Relaxed structures from a DFT study of interstitial O near the interface of amorphous HfO2 on amorphous InGaZnO4

They can include metastable forms and reference structures, such as a clean host or a free molecule. Learned potentials proposed many of the starting structures, and made any amorphous part.

A periodic cell (Ga20Hf40In20O161Zn20, net moment 2 μB), relaxed in r2SCAN:
261
Lattice="11 0 0 0 11 0 0 0 26.3517" pbc="T T T"
O 7.887 1.042 0.058
O 6.06 8.403 0.095
In 1.724 9.332 0.229
O 4.366 5.724 0.447
O 5.191 0.093 0.469
Ga 0.852 4.356 0.728
O 3.432 8.278 0.679
In 9.535 2.165 0.911
O 10.361 5.607 0.874
Zn 5.229 2.035 1.009
O 0.206 7.976 1.121
O 7.616 9.782 1.536
Zn 6.975 7.501 1.587
O 7.171 5.428 1.698
In 4.836 9.571 1.818
O 0.748 10.301 1.847
In 1.876 1.049 1.924
In 9.695 9.583 1.855
Zn 7.265 0.605 2.047
O 0.747 2.85 1.991
O 1.83 5.381 1.989
O 3.657 2.149 2.199
Ga 8.988 5.513 2.225
In 3.634 6.601 2.232
O 6.653 2.425 2.335
O 8.781 7.463 2.287
Ga 0.645 6.785 2.475
O 9.264 0.83 2.629
O 9.221 3.663 2.644
O 5.362 7.753 2.78
O 3.203 10.445 2.84
Zn 2.934 3.776 2.869
Zn 6.207 4.197 2.927
O 1.98 7.834 3.134
O 4.505 4.855 3.444
O 5.844 10.877 3.361
O 10.448 5.937 3.631
Ga 1.614 9.62 3.579
Zn 4.221 0.936 3.724
In 0.09 3.852 3.805
Zn 8.162 2.439 3.872
O 10.333 9.284 3.917
O 1.226 0.609 4.099
O 7.666 5.977 4.529
In 9.118 7.601 4.508
In 10.191 0.361 4.597
O 1.986 3.986 4.56
In 5.787 7.18 4.75
Ga 6.839 10.377 4.796
O 3.667 6.787 4.905
O 6.748 3.261 5.009
O 7.292 8.652 4.954
O 8.161 0.676 5.193
O 10.151 2.605 5.162
O 3.72 1.738 5.392
O 2.062 9.414 5.439
In 3.652 4.769 5.526
Ga 7.256 4.79 5.883
In 2.019 0.604 6.106
Zn 5.417 2.146 6.069
Ga 2.99 7.967 6.096
O 5.948 0.086 6.256
O 5.631 5.582 6.291
O 9.911 7.496 6.461
O 10.962 10.735 6.489
O 4.759 8.438 6.654
Zn 0.394 8.783 6.735
Ga 10.591 2.991 6.919
Ga 7.721 0.926 7.065
O 0.083 4.716 7.268
O 8.331 4.828 7.379
O 1.813 7.363 7.354
Ga 4.897 10.109 7.421
O 3.278 4.413 7.533
Ga 9.767 6.022 7.506
O 0.971 1.899 7.595
O 6.456 2.196 7.704
Zn 5.57 6.945 7.691
O 3.173 10.707 7.703
O 9.165 2.117 7.768
O 8.484 10.503 7.941
Zn 1.728 5.532 8.027
In 10.375 0.33 8.464
O 7.192 7.22 8.669
O 0.649 9.487 8.765
In 7.761 3.401 8.942
O 5.827 10.384 8.941
Zn 2.008 2.283 9.13
Ga 4.183 4.501 9.226
O 4.471 6.415 9.159
O 10.334 6.491 9.245
In 7.589 9.154 9.196
Ga 2.409 10.001 9.265
Zn 5.429 1.305 9.411
O 3.912 2.65 9.544
Ga 10.968 8.178 9.889
O 6.079 4.468 9.974
O 2.383 5.322 10.026
O 3.65 8.899 10.05
O 2.043 0.483 10.219
O 9.902 0.809 10.415
O 7.036 1.95 10.352
Ga 3.15 7.08 10.444
O 9.344 8.802 10.415
In 6.295 6.581 10.528
O 9.039 3.881 10.561
Ga 9.652 5.599 10.725
O 1.317 2.743 10.932
O 1.405 7.803 10.974
O 6.533 8.761 11.051
O 4.871 0.546 11.191
Ga 4.915 9.723 11.234
Zn 0.515 0.625 11.477
In 8.085 0.601 11.479
In 3.31 1.828 11.555
Ga 1.698 4.399 11.601
O 8.174 6.309 11.588
Zn 6.66 3.347 11.72
O 4.507 6.703 11.748
O 0.008 5.197 11.9
O 3.479 3.939 12.132
In 8.688 8.269 12.379
In 9.775 3.216 12.489
O 0.707 10.056 12.638
O 8.869 10.267 12.81
O 7.887 2.159 12.944
Ga 4.409 5.295 12.885
Ga 1.155 8.312 12.855
O 4.23 9.347 12.949
O 6.139 4.545 13.147
O 10.818 1.6 13.176
O 6.706 10.659 13.217
O 10.488 7.51 13.294
O 2.738 1.149 13.422
O 2.102 6.753 13.428
O 1.212 3.964 13.633
Zn 7.713 5.775 13.703
O 7.235 7.647 13.724
Zn 5.847 8.896 13.873
Zn 10.386 10.713 13.931
O 9.399 4.656 13.979
Hf 0.292 5.77 14.118
Zn 3.118 10.385 14.14
Hf 1.399 2.176 14.486
Hf 7.209 1.044 14.718
O 4.282 5.611 14.717
O 1.873 8.874 14.803
O 5.524 2.322 15.159
Hf 3.088 7.273 15.286
Hf 5.636 4.305 15.433
O 8.791 10.976 15.353
O 0.537 0.312 15.505
O 4.876 8.336 15.483
O 7.334 5.241 15.65
O 8.35 2.478 15.755
O 1.702 5.802 15.804
O 2.8 2.668 15.932
O 10.244 6.052 15.888
O 5.939 10.909 15.902
O 0.032 2.808 15.956
O 3.165 10.83 16.083
Hf 9.183 4.325 16.175
Hf 9.856 1.192 16.529
Hf 4.415 1.287 16.607
Hf 1.296 9.783 16.712
O 7.557 7.883 16.932
O 10.813 8.29 17.138
Hf 6.012 9.176 17.075
O 2.452 7.918 17.183
O 5.374 4.399 17.371
Hf 0.623 6.453 17.422
Hf 1.703 3.345 17.551
O 10.866 4.384 17.671
O 10.282 10.627 17.793
O 8.302 4.662 17.959
O 5.826 1.576 18.079
O 5.146 7.552 18.053
Hf 9.027 8.731 18.139
Hf 6.775 6.147 18.155
O 9.258 1.973 18.324
O 3.42 2.311 18.341
O 7.536 10.13 18.344
O 2.108 10.313 18.419
O 2.097 5.167 18.564
O 4.888 10.106 18.589
O 0.939 1.988 18.747
Hf 3.498 8.569 19.045
Hf 5.207 3.299 19.185
Hf 9.789 3.759 19.29
O 10.58 6.219 19.322
O 8.125 7.21 19.268
Hf 6.27 0.328 19.738
Hf 9.814 0.444 19.666
O 5.823 5.354 19.73
O 1.651 7.811 19.729
Hf 2.55 0.863 19.752
O 9.986 9.127 19.935
O 6.816 2.563 20.219
O 4.546 1.317 20.434
Hf 1.361 5.804 20.369
O 8.612 4.772 20.524
O 8.131 0.107 20.734
O 0.564 0.227 20.699
O 0.372 4.091 20.732
O 4.245 7.658 20.699
O 2.962 9.964 20.665
O 9.698 2.211 20.789
O 4.14 3.881 20.81
Hf 9.25 6.649 20.939
Hf 0.79 9.154 21.078
O 2.264 2.072 21.418
O 5.989 9.983 21.475
Hf 4.658 5.769 21.591
Hf 7.527 3.599 21.787
O 0.134 7.069 21.769
Hf 0.374 2.309 21.907
O 7.939 7.846 21.877
O 2.527 5.958 21.986
Hf 4.118 2.378 22.343
O 6.492 5.253 22.298
Hf 4.18 9.256 22.284
Hf 7.906 9.804 22.345
O 2.08 8.704 22.636
O 10.09 9.598 22.555
O 4.007 0.258 22.863
O 6.158 2.462 22.913
O 8.922 5.609 22.862
O 5.087 7.42 23.119
O 4.142 4.325 23.226
O 8.722 2.909 23.28
O 0.597 0.858 23.47
Hf 1.517 6.974 23.458
O 0.409 3.45 23.554
Hf 7.233 6.757 23.58
O 8.506 0.155 23.967
O 7.264 8.806 24.089
O 3.261 2.16 24.324
Hf 9.674 4.441 24.383
Hf 10.382 10.45 24.372
O 3.957 9.291 24.534
O 6.112 0.33 24.572
Hf 7.316 2.002 24.585
O 0.072 6.047 24.605
O 2.933 6.351 24.713
Hf 4.116 0.27 24.884
O 5.884 5.855 24.9
O 0.591 8.655 24.889
Hf 1.194 2.079 25.026
Hf 3.981 4.357 25.189
O 8.477 6.376 25.257
Hf 4.56 7.424 25.331
O 8.218 3.618 25.634
O 5.554 3.084 25.753
Hf 7.248 10.03 25.777
O 10.785 0.812 25.933
O 10.725 3.344 25.94
Hf 10.14 7.303 25.872
O 9.283 9.28 25.901
O 2.24 3.71 26.028
O 2.373 0.408 26.122
Zn 6.803 4.813 26.264

A periodic cell (Ga20Hf40In20O161Zn20, charge -2), relaxed in r2SCAN:
261
Lattice="11 0 0 0 11 0 0 0 26.3517" pbc="T T T"
O 7.89 1.051 0.054
O 6.057 8.4 0.096
In 1.729 9.328 0.23
O 5.193 0.087 0.469
O 4.366 5.721 0.456
Ga 0.849 4.357 0.727
O 3.431 8.272 0.69
In 9.537 2.159 0.918
O 10.359 5.606 0.877
Zn 5.247 2.025 1.018
O 0.206 7.974 1.124
O 7.62 9.777 1.532
Zn 6.981 7.5 1.586
O 7.172 5.422 1.709
In 4.842 9.568 1.821
O 0.749 10.297 1.844
In 1.874 1.047 1.925
In 9.694 9.584 1.859
O 0.753 2.854 1.991
O 1.832 5.387 1.98
Zn 7.283 0.601 2.067
O 3.66 2.143 2.19
Ga 8.988 5.509 2.23
In 3.639 6.598 2.249
O 6.66 2.421 2.348
O 8.786 7.457 2.294
Ga 0.645 6.783 2.475
O 9.286 0.815 2.626
O 9.222 3.657 2.641
O 5.371 7.749 2.78
O 3.202 10.445 2.832
Zn 2.935 3.77 2.857
Zn 6.219 4.188 2.952
O 1.974 7.835 3.136
O 4.505 4.842 3.437
O 5.835 10.866 3.356
O 10.452 5.929 3.631
Ga 1.614 9.624 3.579
Zn 4.224 0.934 3.727
In 0.089 3.847 3.81
Zn 8.171 2.44 3.901
O 10.342 9.278 3.918
O 1.224 0.618 4.093
O 1.987 3.995 4.541
O 7.678 5.967 4.542
In 9.124 7.595 4.512
In 10.19 0.352 4.609
In 5.802 7.182 4.753
Ga 6.834 10.378 4.792
O 3.68 6.789 4.872
O 7.3 8.655 4.937
O 6.737 3.269 5.012
O 10.117 2.601 5.144
O 8.155 0.674 5.188
O 3.719 1.76 5.379
O 2.086 9.429 5.425
In 3.654 4.772 5.517
Ga 7.257 4.785 5.906
In 2.024 0.616 6.108
Zn 5.411 2.144 6.093
Ga 2.996 7.967 6.067
O 5.923 0.093 6.226
O 5.633 5.595 6.282
O 9.904 7.486 6.459
O 10.982 10.734 6.484
O 4.761 8.443 6.633
Zn 0.395 8.775 6.74
Ga 10.557 2.986 6.91
Ga 7.706 0.893 7.086
O 0.077 4.713 7.187
O 1.805 7.333 7.286
O 8.329 4.798 7.396
Ga 4.892 10.11 7.42
O 0.968 1.926 7.547
O 3.283 4.416 7.511
Ga 9.755 6.002 7.497
O 6.46 2.183 7.716
Zn 5.587 6.962 7.689
O 3.174 10.723 7.702
O 9.154 2.097 7.766
O 8.518 10.454 7.873
Zn 1.712 5.516 8.004
In 10.38 0.314 8.477
O 7.203 7.231 8.657
O 0.653 9.446 8.727
O 5.896 10.425 8.868
In 7.759 3.344 9.005
Zn 1.952 2.321 9.115
O 4.49 6.404 9.133
Ga 4.192 4.5 9.223
O 10.384 6.425 9.215
In 7.599 9.173 9.205
Ga 2.397 10.03 9.274
Zn 5.409 1.298 9.444
O 3.877 2.662 9.521
Ga 10.967 8.131 9.845
O 6.089 4.461 9.974
O 2.374 5.361 9.973
O 3.655 8.899 9.977
O 1.853 0.503 10.154
O 9.824 0.801 10.388
O 7.002 1.909 10.435
Ga 3.17 7.095 10.398
O 9.334 8.698 10.356
O 9.087 3.872 10.547
In 6.321 6.588 10.53
Ga 9.649 5.606 10.725
O 1.295 2.823 10.894
O 1.412 7.812 10.937
O 6.505 8.795 11.033
O 4.645 0.481 11.059
Ga 4.852 9.692 11.299
Zn 0.353 0.416 11.498
In 3.195 1.845 11.528
In 8.035 0.533 11.645
Ga 1.7 4.465 11.567
O 8.186 6.318 11.578
O 4.516 6.702 11.706
Zn 6.663 3.33 11.778
O 0.02 5.244 11.9
O 3.465 3.992 12.089
In 8.689 8.311 12.413
In 9.812 3.215 12.487
O 9.297 10.231 12.593
Ga 1.223 8.296 12.813
O 1.124 10.113 12.759
Ga 4.387 5.33 12.888
O 4.139 9.267 12.943
O 7.943 2.224 12.975
O 10.887 1.598 13.15
O 6.12 4.564 13.163
O 6.633 10.827 13.192
O 10.55 7.552 13.283
O 2.148 6.75 13.417
O 2.84 1.286 13.473
O 1.21 3.994 13.645
Zn 7.697 5.849 13.715
O 7.27 7.713 13.753
Zn 5.849 8.985 13.861
O 9.416 4.686 13.976
Zn 2.948 10.391 13.978
Zn 10.479 10.676 13.963
Hf 0.302 5.806 14.121
Hf 1.403 2.212 14.48
Hf 7.147 1.017 14.695
O 4.283 5.611 14.73
O 1.823 8.812 14.907
O 5.49 2.332 15.173
Hf 3.119 7.301 15.311
O 8.764 10.976 15.313
Hf 5.643 4.307 15.425
O 0.518 0.309 15.522
O 4.862 8.351 15.532
O 7.338 5.253 15.659
O 8.338 2.498 15.766
O 1.713 5.814 15.813
O 10.253 6.07 15.897
O 2.785 2.688 15.963
O 0.019 2.798 15.969
O 3.119 10.843 16.04
O 5.918 10.913 15.95
Hf 9.18 4.33 16.152
Hf 9.811 1.187 16.504
Hf 4.385 1.265 16.587
Hf 1.315 9.788 16.707
O 7.559 7.871 16.957
Hf 5.994 9.142 17.059
O 2.475 7.893 17.244
O 10.82 8.294 17.177
O 5.387 4.414 17.382
Hf 0.635 6.459 17.414
Hf 1.688 3.337 17.564
O 10.869 4.391 17.677
O 10.25 10.63 17.796
O 8.312 4.662 17.966
O 5.806 1.574 18.089
O 5.17 7.544 18.113
Hf 9.024 8.733 18.147
Hf 6.773 6.145 18.162
O 9.248 1.972 18.327
O 3.407 2.304 18.359
O 7.542 10.136 18.367
O 2.123 10.31 18.436
O 2.103 5.153 18.583
O 4.884 10.096 18.597
O 0.927 1.988 18.783
Hf 3.506 8.56 19.056
Hf 5.198 3.295 19.173
Hf 9.778 3.758 19.276
O 10.587 6.217 19.339
O 8.131 7.206 19.286
Hf 6.266 0.32 19.717
Hf 9.804 0.445 19.659
Hf 2.547 0.858 19.756
O 5.828 5.342 19.752
O 1.658 7.809 19.766
O 9.988 9.12 19.953
O 6.809 2.564 20.216
O 4.542 1.306 20.448
Hf 1.36 5.797 20.37
O 8.621 4.772 20.54
O 8.125 0.11 20.747
O 0.552 0.227 20.711
O 0.368 4.088 20.746
O 4.243 7.652 20.732
O 2.958 9.961 20.69
O 9.684 2.213 20.791
O 4.138 3.873 20.815
Hf 9.255 6.652 20.94
Hf 0.792 9.153 21.086
O 2.261 2.065 21.435
O 5.987 9.973 21.49
Hf 4.663 5.759 21.59
Hf 7.523 3.592 21.776
O 0.132 7.068 21.79
Hf 0.366 2.308 21.897
O 7.937 7.845 21.888
O 2.526 5.944 21.996
Hf 4.118 2.369 22.34
O 6.497 5.248 22.311
Hf 4.181 9.248 22.291
Hf 7.901 9.804 22.344
O 10.088 9.591 22.57
O 2.08 8.699 22.656
O 4.007 0.254 22.874
O 6.158 2.457 22.916
O 8.926 5.62 22.88
O 5.093 7.418 23.14
O 4.146 4.318 23.232
O 8.723 2.909 23.274
O 0.594 0.856 23.476
Hf 1.519 6.964 23.455
O 0.404 3.443 23.557
Hf 7.233 6.76 23.588
O 8.508 0.161 23.968
O 7.268 8.81 24.099
O 3.261 2.158 24.332
Hf 9.674 4.439 24.378
Hf 10.38 10.448 24.375
O 3.954 9.289 24.55
O 6.114 0.332 24.576
Hf 7.323 2 24.581
O 0.075 6.042 24.616
O 2.934 6.343 24.72
Hf 4.118 0.269 24.889
O 5.884 5.849 24.911
O 0.59 8.655 24.897
Hf 1.192 2.077 25.025
Hf 3.983 4.353 25.192
O 8.472 6.391 25.271
Hf 4.56 7.417 25.339
O 8.212 3.627 25.622
O 5.553 3.081 25.762
Hf 7.248 10.033 25.786
O 10.789 0.813 25.94
O 10.72 3.342 25.944
Hf 10.141 7.303 25.874
O 9.285 9.284 25.904
O 2.236 3.711 26.026
O 2.373 0.405 26.125
Zn 6.797 4.807 26.277

A periodic cell (Ga20Hf40In20O161Zn20, charge -1, net moment 1 μB), relaxed in r2SCAN:
261
Lattice="11 0 0 0 11 0 0 0 26.3517" pbc="T T T"
O 7.969 1.032 0.041
O 6.133 8.378 0.074
In 1.79 9.309 0.235
O 4.424 5.712 0.443
O 5.257 0.06 0.458
Ga 0.907 4.34 0.713
O 3.501 8.258 0.684
O 10.403 5.576 0.823
In 9.61 2.132 0.927
Zn 5.304 2.005 1.008
O 0.267 7.947 1.114
O 7.687 9.767 1.516
Zn 7.042 7.483 1.579
O 7.237 5.409 1.698
In 4.906 9.554 1.825
O 0.8 10.282 1.839
In 1.932 1.03 1.914
In 9.752 9.559 1.868
O 0.807 2.837 1.977
O 1.889 5.375 1.965
Zn 7.342 0.581 2.07
O 3.713 2.124 2.172
Ga 9.058 5.492 2.198
O 6.722 2.399 2.328
In 3.713 6.572 2.261
O 8.85 7.443 2.282
Ga 0.72 6.776 2.478
O 9.288 3.643 2.628
O 9.335 0.813 2.652
O 5.444 7.737 2.771
O 3.259 10.435 2.819
Zn 2.994 3.748 2.855
Zn 6.296 4.165 2.952
O 2.039 7.834 3.136
O 4.571 4.799 3.422
O 5.904 10.849 3.372
O 10.512 5.912 3.605
Ga 1.671 9.624 3.583
Zn 4.285 0.922 3.71
In 0.148 3.828 3.808
Zn 8.251 2.422 3.895
O 10.4 9.267 3.925
O 1.282 0.61 4.089
O 2.046 3.991 4.539
O 7.722 5.955 4.545
In 9.181 7.572 4.502
In 10.256 0.34 4.632
O 3.763 6.759 4.813
In 5.872 7.174 4.759
Ga 6.899 10.367 4.818
O 7.366 8.643 4.944
O 6.814 3.258 4.99
O 8.225 0.652 5.232
O 10.186 2.6 5.164
O 3.795 1.754 5.362
O 2.15 9.427 5.422
In 3.721 4.746 5.515
Ga 7.301 4.773 5.908
Ga 3.037 7.928 5.994
In 2.087 0.637 6.109
Zn 5.501 2.104 6.051
O 5.987 0.049 6.264
O 5.67 5.572 6.294
O 9.929 7.471 6.453
O 0.06 10.737 6.508
O 4.787 8.396 6.633
Zn 0.454 8.72 6.739
Ga 10.641 2.974 6.939
Ga 7.827 0.911 7.124
O 1.854 7.219 7.161
O 0.091 4.713 7.277
O 8.34 4.812 7.419
Ga 4.921 10.066 7.406
O 1.116 1.998 7.535
O 3.359 4.384 7.527
Ga 9.78 6.012 7.522
O 6.512 2.171 7.687
Zn 5.533 6.91 7.726
O 3.227 10.735 7.715
O 9.238 2.095 7.799
Zn 1.773 5.466 7.978
O 8.579 10.497 8.02
In 10.546 0.276 8.519
O 7.162 7.202 8.685
O 0.706 9.267 8.668
O 5.857 10.33 8.929
In 7.752 3.367 9.002
Zn 2.092 2.222 9.191
Ga 4.223 4.472 9.239
O 4.47 6.354 9.224
In 7.605 9.126 9.213
O 10.303 6.532 9.252
Ga 2.442 10.03 9.277
Zn 5.324 1.241 9.381
O 3.936 2.686 9.656
O 1.407 0.414 9.819
Ga 10.953 8.19 9.937
O 3.566 8.748 9.941
O 2.328 5.284 10.045
O 6.08 4.424 10.074
O 6.926 1.859 10.304
O 9.948 0.971 10.385
O 9.105 3.882 10.508
Ga 3.064 7.015 10.511
O 9.344 8.892 10.463
O 4.031 0.266 10.618
In 6.265 6.551 10.559
Ga 9.606 5.625 10.701
O 1.482 2.607 11.046
O 6.432 8.74 11.037
O 1.354 7.832 11.081
Ga 4.798 9.662 11.088
In 8.21 0.702 11.363
Zn 0.575 0.771 11.52
O 8.157 6.373 11.547
Ga 1.645 4.346 11.62
Zn 6.449 3.172 11.842
O 4.457 6.724 11.831
In 3.614 1.898 11.896
O 10.985 5.22 11.881
O 3.364 4.005 12.312
In 8.591 8.343 12.389
In 9.738 3.351 12.537
O 0.313 10.066 12.544
O 5.507 1.619 12.805
O 8.209 10.336 12.833
O 7.99 2.229 12.855
Ga 1.027 8.394 12.927
O 4.289 9.552 12.88
O 10.651 1.547 13.028
Ga 4.373 5.326 13.005
O 6.092 4.575 13.255
O 10.381 7.557 13.349
O 2.413 1.109 13.42
O 2.003 6.757 13.446
O 0.902 3.889 13.681
Zn 7.575 5.86 13.731
Zn 5.596 8.518 13.719
O 7.221 7.702 13.79
Zn 9.905 10.81 13.77
O 9.227 4.824 13.946
Hf 0.197 5.8 14.133
Zn 3.129 10.428 14.152
Hf 6.706 1.368 14.452
Hf 1.106 2.097 14.584
O 1.796 8.927 14.722
O 4.254 5.621 14.831
O 8.394 0.326 15.173
Hf 2.995 7.258 15.27
O 4.982 2.327 15.371
O 0.258 0.291 15.49
O 7.431 2.977 15.468
Hf 5.675 4.244 15.522
O 4.723 8.35 15.476
O 10.225 2.712 15.563
O 5.812 10.905 15.734
O 1.603 5.834 15.772
O 7.188 5.524 15.878
O 10.151 5.997 15.939
O 2.218 2.72 16.088
Hf 8.979 4.344 16.076
O 2.947 10.874 16.071
Hf 9.582 1.062 16.487
Hf 1.205 9.799 16.701
Hf 4.419 1.037 16.795
O 7.562 7.933 16.9
Hf 5.978 9.152 16.933
O 10.751 8.25 17.135
O 2.38 7.945 17.157
Hf 0.571 6.412 17.406
O 5.337 4.433 17.452
O 10.949 4.198 17.567
O 10.229 10.586 17.752
Hf 1.8 3.356 17.864
O 8.319 4.599 17.972
Hf 6.77 6.143 18.046
O 5.947 1.588 18.102
O 5.18 7.611 18.058
Hf 8.985 8.721 18.15
O 9.19 1.932 18.284
O 7.473 10.13 18.308
O 4.76 10.236 18.32
O 3.477 2.224 18.399
O 2.012 10.291 18.442
O 2.153 5.277 18.574
O 0.907 1.904 18.896
Hf 3.49 8.574 18.995
Hf 5.306 3.298 19.206
Hf 9.813 3.716 19.212
O 8.159 7.17 19.227
O 10.594 6.12 19.282
Hf 9.935 0.449 19.645
Hf 6.38 0.358 19.729
O 5.885 5.345 19.727
O 1.664 7.817 19.729
Hf 2.605 0.789 19.809
O 10.016 9.14 19.924
O 6.897 2.545 20.256
Hf 1.391 5.829 20.383
O 4.631 1.281 20.451
O 8.681 4.724 20.503
O 3.072 9.935 20.626
O 8.23 0.097 20.703
O 0.481 4.053 20.651
O 4.268 7.644 20.66
O 0.623 0.183 20.774
O 9.756 2.208 20.761
O 4.18 3.858 20.792
Hf 9.266 6.593 20.9
Hf 0.787 9.122 21.09
O 2.337 2.033 21.438
O 6.067 9.951 21.424
Hf 4.72 5.759 21.544
O 0.151 7.036 21.745
Hf 7.619 3.598 21.815
Hf 0.436 2.314 21.881
O 7.998 7.813 21.86
O 2.575 5.943 21.983
Hf 4.198 2.355 22.34
O 6.54 5.238 22.284
Hf 4.257 9.217 22.256
Hf 7.977 9.777 22.32
O 2.134 8.686 22.604
O 10.146 9.544 22.564
O 8.948 5.539 22.838
O 4.08 0.22 22.852
O 6.233 2.458 22.921
O 5.149 7.397 23.084
O 4.199 4.303 23.212
O 8.813 2.867 23.288
O 0.638 0.852 23.461
O 0.476 3.446 23.53
Hf 1.585 6.962 23.457
Hf 7.277 6.739 23.567
O 8.569 0.13 23.943
O 7.312 8.798 24.059
O 3.328 2.13 24.315
Hf 9.731 4.428 24.387
Hf 10.439 10.437 24.372
O 4.017 9.258 24.52
O 6.176 0.321 24.57
Hf 7.39 1.986 24.588
O 0.125 6.038 24.574
O 2.99 6.339 24.705
Hf 4.18 0.236 24.873
O 5.936 5.839 24.892
O 0.664 8.639 24.884
Hf 1.256 2.055 25.009
Hf 4.04 4.338 25.174
O 8.54 6.384 25.22
Hf 4.619 7.406 25.343
O 8.257 3.63 25.611
O 5.606 3.072 25.756
Hf 7.311 10.015 25.769
O 10.857 0.783 25.932
O 10.778 3.307 25.925
Hf 10.202 7.293 25.855
O 9.344 9.261 25.88
O 2.29 3.701 26
O 2.436 0.382 26.108
Zn 6.828 4.788 26.277
